Relaxed structures from a DFT study of an O vacancy near the interface of amorphous Al2O3 on amorphous InGa3Zn2O8

They can include metastable forms and reference structures, such as a clean host or a free molecule. Learned potentials proposed many of the starting structures, and made any amorphous part.

A reaction's end (Al52Ga30HIn10O157Zn20, charge +1), relaxed in r2SCAN:
270
Lattice="11 0 0 0 11 0 0 0 25.3497" pbc="T T T"
O 7.901 9.422 0.19
Ga 8.286 3.871 0.252
Ga 5.487 6.046 0.28
O 0.24 9.953 0.261
In 2.576 4.017 0.467
Zn 7.561 0.379 0.737
Zn 3.603 0.697 0.678
Ga 9.586 9.109 0.932
O 3.759 5.71 0.961
Ga 3.134 7.475 1.117
O 8.884 5.452 1.153
In 10.892 6.173 1.193
O 1.337 7.779 1.207
O 6 3.215 1.268
O 9.031 2.813 1.623
O 3.022 2.347 1.663
Zn 10.965 2.877 1.679
O 3.268 10.061 1.689
O 0.38 0.964 1.799
Zn 1.378 10.043 1.914
O 8.964 10.568 2.139
O 6.25 0.306 2.194
H 5.976 4.836 2.212
O 0.834 4.494 2.285
O 9.801 7.799 2.323
Ga 6.048 2.061 2.635
Zn 8.298 6.392 2.781
O 3.912 7.803 2.783
O 5.927 5.43 3
O 7.158 7.954 2.977
Ga 10.226 0.404 3.205
Zn 8.703 3.607 3.308
Ga 2.81 2.018 3.441
Ga 5.561 7.285 3.435
Ga 3.827 9.834 3.433
In 7.277 9.97 3.461
O 0.335 9.857 3.614
O 4.637 2.485 3.887
O 0.924 6.727 3.875
Ga 10.693 8.089 3.932
O 2.811 0.319 4.046
O 7.263 2.415 3.981
Zn 4.666 4.488 4.075
Ga 1.217 4.809 4.072
O 9.965 1.88 4.318
O 8.665 5.207 4.302
O 5.403 9.667 4.365
Zn 2.722 7.145 4.463
O 1.743 2.953 4.554
O 3.033 5.23 4.715
O 8.656 10.658 4.908
O 2.949 8.933 5.051
Zn 1.582 10.359 5.132
O 5.115 7.176 5.221
Ga 8.262 1.484 5.257
Ga 5.453 2.365 5.607
O 9.969 7.984 5.591
O 5.857 4.186 5.711
O 0.456 4.683 5.803
Zn 10.633 2.912 5.916
Ga 4.624 8.855 6.009
O 6.616 1.057 6.132
In 7.776 4.949 6.224
O 8.701 2.833 6.544
In 2.378 3.853 6.544
Zn 4.765 5.826 6.495
Zn 10.703 6.337 6.565
O 3.974 2.4 6.731
In 9.074 9.535 6.69
O 0.519 10.302 6.677
O 4.52 10.447 7.002
O 7.032 9.111 7.162
O 0.917 2.449 7.444
O 1.339 7.067 7.365
O 9.172 5.705 7.481
Ga 6.3 10.771 7.5
O 6.298 5.968 7.684
Ga 0.835 8.74 7.739
Zn 1.474 0.573 7.772
O 3.55 5.083 7.763
O 4.198 8.036 7.812
O 8.758 0.198 8.108
O 10.098 8.801 8.437
Ga 4.399 1.928 8.45
In 8.02 2.219 8.534
O 6.095 1.217 8.713
Zn 2.824 6.697 8.695
Ga 3.83 9.786 8.682
In 6.169 7.804 8.785
O 3.12 0.73 8.897
O 1.993 9.53 8.88
Ga 5.484 4.817 9.022
Ga 0.369 2.732 9.227
O 7.148 4.001 9.183
Zn 8.791 5.13 9.269
O 9.657 3.221 9.548
O 5.535 9.762 9.541
O 0.229 0.862 9.693
O 4.485 3.304 9.66
O 1.605 3.961 9.821
Ga 9.56 10.941 9.802
Ga 9.507 7.91 9.921
O 4.872 6.3 9.983
O 7.778 7.339 9.985
Zn 1.887 0.036 10.368
O 10.062 6.233 10.376
Zn 6.288 0.278 10.576
O 8.199 1.029 10.575
O 2.075 6.937 10.583
Ga 3.071 3.358 10.827
O 9.81 9.481 10.976
In 0.741 5.399 11.198
O 3.033 9.799 11.266
O 2.44 1.748 11.484
In 9.164 2.618 11.686
Zn 7.869 6.322 11.738
Ga 4.468 6.362 11.784
Ga 2.209 8.296 11.856
O 3.539 4.68 12.042
O 5.308 1.048 12.056
O 0.016 3.538 12.07
O 8.218 4.476 12.141
O 6.106 6.911 12.42
Zn 3.671 0.174 12.497
O 10.29 1.054 12.795
Ga 1.062 1.559 12.762
Ga 9.878 9.129 12.839
O 3.503 7.485 12.949
O 8.533 7.852 12.96
O 0.655 8.352 12.973
O 0.683 5.666 13.294
Ga 6.194 1.883 13.397
O 1.966 0.051 13.457
Ga 6.774 8.259 13.532
O 8.04 2.124 13.617
O 5.998 3.694 13.663
Al 0.182 4.079 13.848
Zn 4.111 4.129 13.766
Al 7.843 4.105 13.827
O 6.598 10.055 13.76
O 1.4 2.792 14.026
Al 0.741 7.094 14.265
O 9.737 10.037 14.434
Ga 9.466 0.953 14.57
O 9.556 4.038 14.583
O 7.522 5.62 14.79
Al 3.773 7.523 14.785
O 4.226 5.725 14.993
O 5.542 1.379 15.109
O 5.792 7.636 15.078
O 3.414 9.323 15.066
Al 2.042 10.489 15.101
O 2.129 6.848 15.269
O 10.375 7.306 15.324
Al 6.51 10.864 15.296
O 3.332 3.451 15.512
Al 5.898 5.811 15.608
Al 8.815 6.513 15.705
Al 1.537 2.525 15.801
O 0.865 4.316 15.843
Al 2.566 5.163 15.847
O 8.101 0.389 15.904
O 10.588 1.919 15.869
Al 9.993 9.017 15.943
O 2.352 0.958 16.023
O 0.733 9.673 16.017
O 8.306 8.232 16.069
Al 4.842 2.718 16.155
Al 9.884 3.588 16.363
O 5.868 4.148 16.469
O 5.789 9.832 16.506
Al 6.634 8.235 16.715
Al 4.122 9.38 16.706
O 8.18 2.9 16.937
O 9.072 5.212 16.921
O 4.137 7.673 17.02
O 6.75 6.397 17.166
Al 7.397 4.452 17.333
Al 8.07 1.24 17.459
O 2.674 5.324 17.597
O 4.405 1.967 17.651
O 1.656 2.592 17.75
Al 1.235 9.648 17.743
O 2.995 10.215 17.652
Al 2.785 1.044 17.894
Al 2.963 6.999 18.142
O 10.283 9.145 18.082
O 10.435 3.496 18.178
O 1.504 7.987 18.222
O 6.639 0.66 18.326
Al 1.311 4.355 18.347
O 6.951 8.576 18.441
O 9.464 0.839 18.477
Al 0.033 1.825 18.514
O 1.017 0.235 18.56
O 0.243 5.756 18.593
Al 9.577 5.085 18.923
Al 7.357 6.873 18.903
Al 10.861 7.468 18.933
O 7.612 4.801 19.059
O 9.103 6.893 19.066
Al 5.228 1.598 19.2
Al 6.486 10.106 19.336
Al 9.548 10.265 19.333
O 3.493 0.974 19.668
O 4.861 9.382 19.7
O 3.557 6.825 19.782
O 6.028 2.958 20.125
O 2.01 4.255 20.078
O 6.07 6.479 20.074
O 0.592 1.918 20.226
O 8.044 10.083 20.228
Al 1.12 0.171 20.452
Al 6.277 4.733 20.466
O 5.804 0.508 20.624
O 9.9 4.717 20.645
Al 5.008 7.852 20.649
O 2.251 9.764 20.619
O 0.293 7.536 20.658
O 10.562 10.351 20.739
Al 3.921 10.538 20.687
Al 3.044 5.521 20.833
Al 1.404 3.04 21.251
Al 6.644 1.872 21.481
O 4.492 4.696 21.474
Al 0.137 5.856 21.49
Al 1.826 8.167 21.531
O 6.333 8.539 21.719
O 7.327 4.905 21.947
O 1.876 6.253 21.926
O 3.695 8.132 21.931
Al 7.679 9.582 21.895
O 8.338 2.36 21.961
Al 9.017 4.205 22.131
O 1.121 0.433 22.257
O 2.792 2.471 22.265
O 0.458 3.945 22.397
O 4.03 10.933 22.523
Al 10.722 10.221 22.553
Al 4.226 3.42 22.688
O 9.898 6.058 22.736
O 9.202 9.102 22.68
O 7.19 0.104 22.876
O 5.709 2.482 22.86
O 0.892 8.856 23.027
Al 2.583 0.842 23.053
Al 6.734 5.788 23.33
Al 8.523 1.377 23.452
Al 9.379 7.517 23.479
Al 4.267 8.008 23.549
Al 5.484 10.865 23.586
O 5.131 6.459 23.692
O 10.039 0.513 23.837
O 7.698 7.152 23.935
O 9.307 3.814 23.956
Al 0.078 3.971 24.083
O 5.458 9.182 24.25
O 4.111 3.546 24.45
O 2.148 0.57 24.707
O 6.669 4.596 24.703
O 2.919 8.118 24.692
Al 5.777 2.713 24.828
Al 1.068 8.463 24.785
O 5.186 0.946 24.943
O 7.612 1.947 24.87
O 0.976 5.182 24.993
O 10.311 7.735 24.97
Al 6.757 8.223 25.02
O 0.534 2.604 25.099
Al 0.419 0.791 25.186

A reaction's end (Al52Ga30HIn10O157Zn20, charge +1), relaxed in r2SCAN:
270
Lattice="11 0 0 0 11 0 0 0 25.3497" pbc="T T T"
Ga 8.311 3.773 0.226
O 7.787 9.277 0.238
O 0.257 9.883 0.294
In 2.574 3.865 0.372
Zn 7.277 0.214 0.643
Zn 3.644 0.684 0.706
Ga 5.724 5.746 0.851
Ga 9.516 9.084 0.931
Ga 3.052 7.088 0.963
O 3.775 5.44 1.096
O 5.896 3.12 1.207
O 8.797 5.404 1.157
In 10.79 6.13 1.178
O 1.351 7.712 1.24
O 9.077 2.793 1.621
O 0.385 0.977 1.74
O 2.967 2.284 1.686
Zn 0.011 2.89 1.668
Zn 1.405 9.743 1.918
H 4.014 8.938 1.973
O 3.275 10.217 2.003
O 8.929 10.544 2.117
O 4.221 7.958 2.177
O 6.174 0.306 2.273
O 0.719 4.554 2.344
O 9.774 7.757 2.305
Ga 6.039 2.095 2.634
O 5.885 5.692 2.826
Zn 8.134 6.36 2.777
Ga 10.225 0.432 3.083
O 7.198 8.014 3.206
Zn 8.717 3.651 3.261
Ga 2.773 2.144 3.474
Ga 5.511 7.432 3.469
In 7.292 10.026 3.501
O 0.3 9.858 3.572
Zn 4.687 4.648 3.842
Ga 3.79 10.234 3.775
O 4.614 2.604 3.863
Ga 10.634 8.079 3.911
O 7.264 2.457 3.963
O 0.971 6.825 3.991
Ga 1.218 4.922 4.086
O 9.981 1.854 4.274
O 8.693 5.22 4.298
O 2.744 0.581 4.394
O 5.385 9.713 4.44
O 1.656 3.055 4.545
O 3.053 5.255 4.783
O 8.612 10.692 4.976
O 2.891 9.045 5.056
Zn 1.407 10.397 5.115
Ga 8.289 1.528 5.232
O 4.883 7.264 5.192
Zn 2.428 7.152 5.262
Ga 5.482 2.51 5.556
O 5.905 4.314 5.579
O 9.93 8.017 5.579
Zn 10.701 2.934 5.828
O 0.47 4.753 5.851
O 6.612 1.175 6.128
Ga 4.571 8.897 6.076
In 7.82 4.973 6.221
Zn 4.812 5.799 6.399
O 8.759 2.852 6.522
In 2.403 3.888 6.536
Zn 10.658 6.395 6.532
O 4.046 2.505 6.74
In 9.084 9.563 6.723
O 0.433 10.334 6.712
O 4.504 10.501 7.039
O 1.486 7.171 7.099
O 7.019 9.172 7.185
O 0.943 2.464 7.428
Ga 6.295 10.842 7.42
O 9.182 5.742 7.505
O 6.284 6.05 7.645
Ga 0.857 8.762 7.71
Zn 1.475 0.585 7.779
O 3.596 5.135 7.761
O 4.174 8.101 7.853
O 8.806 0.197 8.156
Ga 4.426 1.952 8.444
O 10.134 8.63 8.369
In 8.03 2.225 8.503
O 6.111 1.204 8.72
Zn 2.923 6.726 8.744
In 6.172 7.852 8.796
O 1.977 9.591 8.846
Ga 3.835 9.844 8.751
O 3.128 0.776 8.912
Ga 5.438 4.857 8.949
O 7.115 4.023 9.044
Ga 0.359 2.763 9.197
Zn 8.761 5.136 9.27
O 9.642 3.238 9.542
O 5.501 9.745 9.635
O 0.226 0.906 9.718
O 4.491 3.327 9.657
O 1.604 3.972 9.819
Ga 9.511 7.9 9.915
Ga 9.56 10.997 9.867
O 4.847 6.324 9.977
O 7.776 7.35 9.983
Zn 1.876 0.082 10.38
O 10.018 6.218 10.428
O 1.998 6.97 10.518
Zn 6.29 0.273 10.585
O 8.184 1.057 10.603
Ga 3.074 3.358 10.822
O 9.833 9.483 10.95
In 0.727 5.391 11.201
O 3.01 9.803 11.237
O 2.451 1.754 11.503
In 9.172 2.621 11.701
Zn 7.913 6.319 11.741
Ga 4.51 6.342 11.796
Ga 2.206 8.288 11.832
O 3.545 4.682 12.039
O 5.307 1.035 12.068
O 0.018 3.528 12.08
O 8.201 4.459 12.139
O 6.137 6.889 12.427
Zn 3.674 0.154 12.498
O 10.294 1.028 12.786
Ga 1.066 1.54 12.772
Ga 9.895 9.128 12.829
O 3.508 7.475 12.919
O 8.547 7.856 12.946
O 0.661 8.336 12.961
O 0.691 5.651 13.292
Ga 6.2 1.859 13.411
O 1.971 0.027 13.459
Ga 6.792 8.244 13.544
O 8.046 2.107 13.629
O 5.999 3.671 13.668
Zn 4.111 4.102 13.763
Al 7.839 4.091 13.832
O 6.604 10.039 13.767
Al 0.19 4.067 13.865
O 1.403 2.772 14.031
Al 0.743 7.081 14.261
O 9.746 10.019 14.432
Ga 9.464 0.931 14.573
O 9.556 4.025 14.586
O 7.523 5.605 14.791
Al 3.778 7.503 14.77
O 4.231 5.705 14.979
O 5.548 1.354 15.12
O 5.796 7.614 15.078
O 3.422 9.299 15.063
Al 2.048 10.463 15.108
O 2.136 6.83 15.254
O 10.376 7.28 15.32
Al 6.512 10.837 15.309
O 3.336 3.43 15.513
Al 5.899 5.79 15.614
Al 8.819 6.483 15.717
Al 1.539 2.502 15.806
O 0.869 4.298 15.837
Al 2.57 5.145 15.842
O 8.106 0.359 15.911
O 10.586 1.899 15.862
Al 9.995 8.991 15.942
O 2.354 0.936 16.023
O 0.736 9.641 16.021
O 8.31 8.205 16.072
Al 4.842 2.694 16.164
Al 9.872 3.557 16.371
O 5.869 4.126 16.471
O 5.793 9.799 16.513
Al 6.64 8.206 16.73
Al 4.126 9.346 16.71
O 8.173 2.867 16.946
O 9.068 5.179 16.929
O 4.14 7.639 17.019
O 6.752 6.368 17.174
Al 7.393 4.422 17.347
Al 8.069 1.205 17.471
O 2.671 5.3 17.591
O 2.989 10.181 17.642
O 4.408 1.938 17.657
O 1.654 2.561 17.751
Al 1.233 9.61 17.753
Al 2.788 1.009 17.899
O 10.289 9.107 18.092
O 10.431 3.458 18.183
Al 2.973 6.968 18.151
O 1.506 7.947 18.234
O 6.642 0.614 18.332
Al 1.316 4.324 18.347
O 9.468 0.804 18.482
Al 0.035 1.79 18.526
O 6.961 8.538 18.454
O 1.018 0.202 18.567
O 0.239 5.712 18.612
Al 7.358 6.834 18.923
Al 9.575 5.04 18.953
Al 10.863 7.425 18.953
O 7.61 4.768 19.073
O 9.105 6.85 19.087
Al 5.237 1.552 19.204
Al 9.554 10.229 19.339
Al 6.486 10.061 19.362
O 3.505 0.924 19.665
O 4.851 9.332 19.683
O 3.578 6.776 19.781
O 6.053 2.903 20.129
O 2.024 4.213 20.065
O 6.087 6.448 20.11
O 0.591 1.878 20.239
O 8.056 10.044 20.236
Al 1.116 0.131 20.467
Al 6.271 4.689 20.497
O 5.813 0.45 20.627
O 2.24 9.723 20.612
O 9.891 4.654 20.678
O 0.291 7.479 20.678
Al 5.011 7.817 20.667
Al 3.917 10.478 20.685
Al 3.059 5.474 20.83
O 10.56 10.312 20.752
Al 1.437 2.995 21.239
O 4.493 4.608 21.44
Al 6.662 1.806 21.478
Al 0.159 5.785 21.52
Al 1.828 8.122 21.534
O 6.306 8.57 21.718
O 1.902 6.219 21.924
O 3.685 8.115 21.926
Al 7.699 9.533 21.9
O 8.348 2.278 21.979
O 7.302 4.832 21.992
Al 8.977 4.141 22.145
O 2.813 2.379 22.226
O 1.126 0.378 22.278
O 0.558 3.949 22.394
O 4.038 10.862 22.524
Al 4.243 3.327 22.649
Al 10.725 10.166 22.566
O 9.207 9.03 22.689
O 9.932 5.985 22.78
O 7.204 0.013 22.909
O 5.727 2.401 22.853
O 0.892 8.813 23.03
Al 2.6 0.772 23.06
Al 6.663 5.666 23.42
Al 8.537 1.294 23.477
Al 9.341 7.437 23.484
Al 4.237 7.848 23.542
O 5.105 6.363 23.63
Al 5.488 10.684 23.571
O 10.063 0.444 23.866
O 9.354 3.719 23.944
O 7.681 7.037 23.935
Al 0.111 3.961 24.06
O 5.396 9.03 24.299
O 4.095 3.372 24.407
O 2.199 0.486 24.733
O 6.707 4.427 24.718
O 2.848 7.928 24.653
Al 5.805 2.62 24.79
Al 1.033 8.389 24.77
O 7.625 1.856 24.888
O 5.262 0.779 24.96
O 0.983 5.164 25.023
O 10.284 7.691 24.974
O 0.635 2.587 25.062
Al 6.675 7.999 25.055
Al 0.461 0.74 25.213

A reaction's end (Al52Ga30HIn10O157Zn20, charge +1), relaxed in r2SCAN:
270
Lattice="11 0 0 0 11 0 0 0 25.3497" pbc="T T T"
Ga 8.389 3.856 0.237
O 7.908 9.413 0.16
O 0.253 9.918 0.264
In 2.481 3.894 0.434
Zn 7.579 0.328 0.732
Zn 3.592 0.673 0.676
H 6.036 7.257 0.808
Ga 9.581 9.085 0.926
Ga 5.494 5.014 0.951
O 3.714 5.527 1.049
Ga 3.184 7.323 1.07
O 5.756 3.109 1.211
O 8.935 5.418 1.176
In 10.925 6.165 1.235
O 1.389 7.743 1.228
O 8.99 2.775 1.621
O 2.977 2.294 1.678
Zn 10.936 2.842 1.721
O 3.252 10.095 1.718
O 0.347 0.947 1.777
Zn 1.378 9.915 1.91
O 8.959 10.543 2.141
O 6.253 0.308 2.179
O 0.812 4.452 2.299
O 9.821 7.786 2.323
Ga 6.017 2.037 2.651
O 5.946 5.525 2.718
O 3.954 7.792 2.703
Zn 8.28 6.383 2.769
O 7.229 7.972 3.102
Ga 10.229 0.377 3.202
Zn 8.706 3.634 3.294
Ga 5.6 7.282 3.385
Ga 3.829 9.857 3.434
Ga 2.808 2.014 3.465
In 7.279 9.989 3.487
O 0.341 9.841 3.614
O 7.266 2.433 3.937
O 4.633 2.528 3.871
Zn 4.787 4.568 3.922
O 0.941 6.71 3.852
Ga 10.699 8.065 3.942
O 2.844 0.336 4.114
Ga 1.254 4.801 4.07
O 9.977 1.894 4.28
O 8.67 5.215 4.301
Zn 2.781 7.12 4.346
O 5.398 9.699 4.369
O 1.733 2.941 4.579
O 3.096 5.199 4.638
O 8.678 10.689 4.909
O 2.94 8.907 4.996
Zn 1.587 10.342 5.133
Ga 8.28 1.518 5.232
O 5.092 7.187 5.169
Ga 5.463 2.433 5.583
O 5.889 4.249 5.609
O 10.003 7.989 5.612
O 0.498 4.7 5.81
Zn 10.669 2.917 5.891
Ga 4.594 8.847 5.983
O 6.618 1.103 6.09
In 7.798 4.978 6.231
Zn 4.775 5.829 6.436
O 8.723 2.853 6.518
In 2.407 3.856 6.539
Zn 10.733 6.337 6.588
O 4.021 2.438 6.738
In 9.116 9.565 6.694
O 0.531 10.29 6.684
O 4.514 10.446 6.978
O 7.069 9.152 7.167
O 0.933 2.455 7.444
O 1.353 7.058 7.414
Ga 6.292 10.796 7.42
O 9.194 5.716 7.493
O 6.3 5.996 7.645
O 3.597 5.086 7.75
Zn 1.473 0.574 7.78
O 4.205 8.044 7.785
Ga 0.847 8.733 7.762
O 8.829 0.235 8.092
Ga 4.423 1.93 8.455
In 8.038 2.218 8.517
O 10.109 8.811 8.454
O 6.115 1.194 8.688
Zn 2.861 6.697 8.709
Ga 3.843 9.792 8.67
In 6.18 7.821 8.765
O 3.136 0.738 8.888
O 2.009 9.543 8.884
Ga 5.462 4.831 8.974
O 7.136 4.007 9.102
Ga 0.373 2.743 9.224
Zn 8.785 5.135 9.273
O 9.657 3.229 9.548
O 5.514 9.74 9.565
O 0.248 0.873 9.702
O 4.498 3.305 9.663
O 1.614 3.965 9.823
Ga 9.581 10.945 9.802
Ga 9.505 7.911 9.928
O 4.862 6.308 9.962
O 7.779 7.324 9.971
Zn 1.911 0.049 10.372
O 10.059 6.235 10.393
Zn 6.295 0.26 10.563
O 8.204 1.026 10.565
O 2.087 6.936 10.598
Ga 3.08 3.357 10.828
O 9.805 9.484 10.982
In 0.745 5.401 11.203
O 3.028 9.801 11.284
O 2.45 1.752 11.495
In 9.165 2.609 11.688
Zn 7.869 6.318 11.739
Ga 4.463 6.367 11.771
Ga 2.209 8.298 11.872
O 5.319 1.037 12.05
O 3.545 4.682 12.041
O 0.011 3.537 12.07
O 8.207 4.466 12.139
O 6.102 6.908 12.412
Zn 3.681 0.168 12.51
O 10.293 1.049 12.801
Ga 1.067 1.553 12.769
Ga 9.874 9.126 12.845
O 3.507 7.482 12.957
O 8.527 7.849 12.96
O 0.651 8.348 12.983
O 0.68 5.66 13.301
Ga 6.194 1.873 13.399
O 1.972 0.052 13.468
Ga 6.767 8.25 13.536
O 8.04 2.117 13.62
O 5.996 3.683 13.671
Al 0.172 4.075 13.849
Zn 4.113 4.132 13.768
Al 7.838 4.101 13.83
O 6.591 10.046 13.768
O 1.387 2.789 14.035
Al 0.736 7.087 14.273
O 9.732 10.031 14.442
Ga 9.462 0.947 14.576
O 9.549 4.036 14.593
O 7.517 5.616 14.796
Al 3.772 7.516 14.792
O 4.224 5.718 15.003
O 5.536 1.37 15.111
O 5.791 7.628 15.086
O 3.412 9.318 15.075
Al 2.039 10.482 15.11
O 2.127 6.841 15.273
O 10.369 7.296 15.332
Al 6.505 10.855 15.304
O 3.327 3.444 15.514
Al 5.896 5.803 15.62
Al 8.81 6.503 15.718
Al 1.528 2.52 15.809
O 8.094 0.385 15.91
O 10.579 1.915 15.878
O 0.86 4.31 15.862
Al 2.563 5.156 15.853
Al 9.989 9.007 15.95
O 2.344 0.953 16.032
O 0.729 9.663 16.025
O 8.302 8.222 16.082
Al 4.837 2.711 16.158
Al 9.873 3.583 16.376
O 5.865 4.14 16.48
O 5.786 9.824 16.516
Al 6.63 8.226 16.729
Al 4.119 9.374 16.714
O 9.061 5.204 16.939
O 8.172 2.895 16.957
O 4.132 7.666 17.025
O 6.741 6.387 17.183
Al 7.383 4.444 17.363
Al 8.064 1.232 17.468
O 2.667 5.32 17.603
O 4.401 1.962 17.657
O 2.988 10.207 17.659
O 1.649 2.582 17.758
Al 1.229 9.636 17.753
Al 2.78 1.037 17.899
O 10.28 9.134 18.092
O 10.428 3.488 18.192
Al 2.962 6.992 18.151
O 1.497 7.974 18.235
O 6.633 0.654 18.334
Al 1.304 4.347 18.348
O 9.46 0.831 18.484
Al 0.028 1.817 18.523
O 6.945 8.566 18.455
O 1.007 0.223 18.57
O 0.235 5.743 18.623
Al 9.566 5.075 18.945
Al 7.349 6.862 18.924
Al 10.854 7.458 18.953
O 7.6 4.8 19.091
O 9.096 6.885 19.083
Al 5.224 1.597 19.208
Al 9.548 10.257 19.337
Al 6.48 10.098 19.351
O 3.487 0.966 19.67
O 4.853 9.369 19.706
O 3.56 6.817 19.788
O 6.019 2.961 20.148
O 2.016 4.242 20.075
O 6.076 6.482 20.114
O 0.587 1.907 20.237
O 8.046 10.076 20.23
Al 1.105 0.156 20.46
Al 6.255 4.741 20.535
O 5.804 0.503 20.626
O 2.235 9.745 20.616
O 9.867 4.707 20.673
O 0.281 7.522 20.68
Al 5.009 7.85 20.679
Al 3.899 10.519 20.675
Al 3.038 5.515 20.834
O 10.55 10.337 20.754
Al 1.417 3.029 21.246
Al 6.641 1.859 21.479
O 4.478 4.687 21.482
Al 0.132 5.835 21.509
Al 1.828 8.15 21.543
O 6.327 8.572 21.73
O 1.874 6.244 21.931
Al 7.7 9.569 21.894
O 8.322 2.353 21.977
O 3.692 8.117 21.95
Al 8.963 4.222 22.149
O 7.268 4.897 22.066
O 1.114 0.416 22.263
O 2.797 2.457 22.273
O 0.5 3.959 22.393
O 4.015 10.913 22.496
Al 10.727 10.193 22.568
Al 4.218 3.422 22.697
O 9.206 9.067 22.698
O 9.893 6.025 22.767
O 7.191 0.082 22.874
O 5.706 2.475 22.862
Al 2.582 0.821 23.048
O 0.908 8.842 23.042
Al 8.514 1.344 23.452
Al 6.674 5.765 23.5
Al 9.363 7.483 23.513
Al 5.47 10.767 23.538
Al 4.267 7.91 23.569
O 5.132 6.439 23.773
O 10.035 0.498 23.856
O 9.322 3.778 23.947
O 7.708 7.106 24.023
Al 0.087 3.984 24.064
O 5.427 9.136 24.247
O 4.122 3.503 24.467
O 2.142 0.573 24.703
O 2.914 8.032 24.701
Al 5.763 2.543 24.758
Al 1.082 8.421 24.793
O 5.162 0.844 24.899
O 7.585 1.912 24.872
O 6.713 4.564 24.877
O 0.973 5.184 24.995
O 10.33 7.705 24.984
Al 6.729 8.212 25.017
O 0.545 2.615 25.104
Al 0.421 0.772 25.205
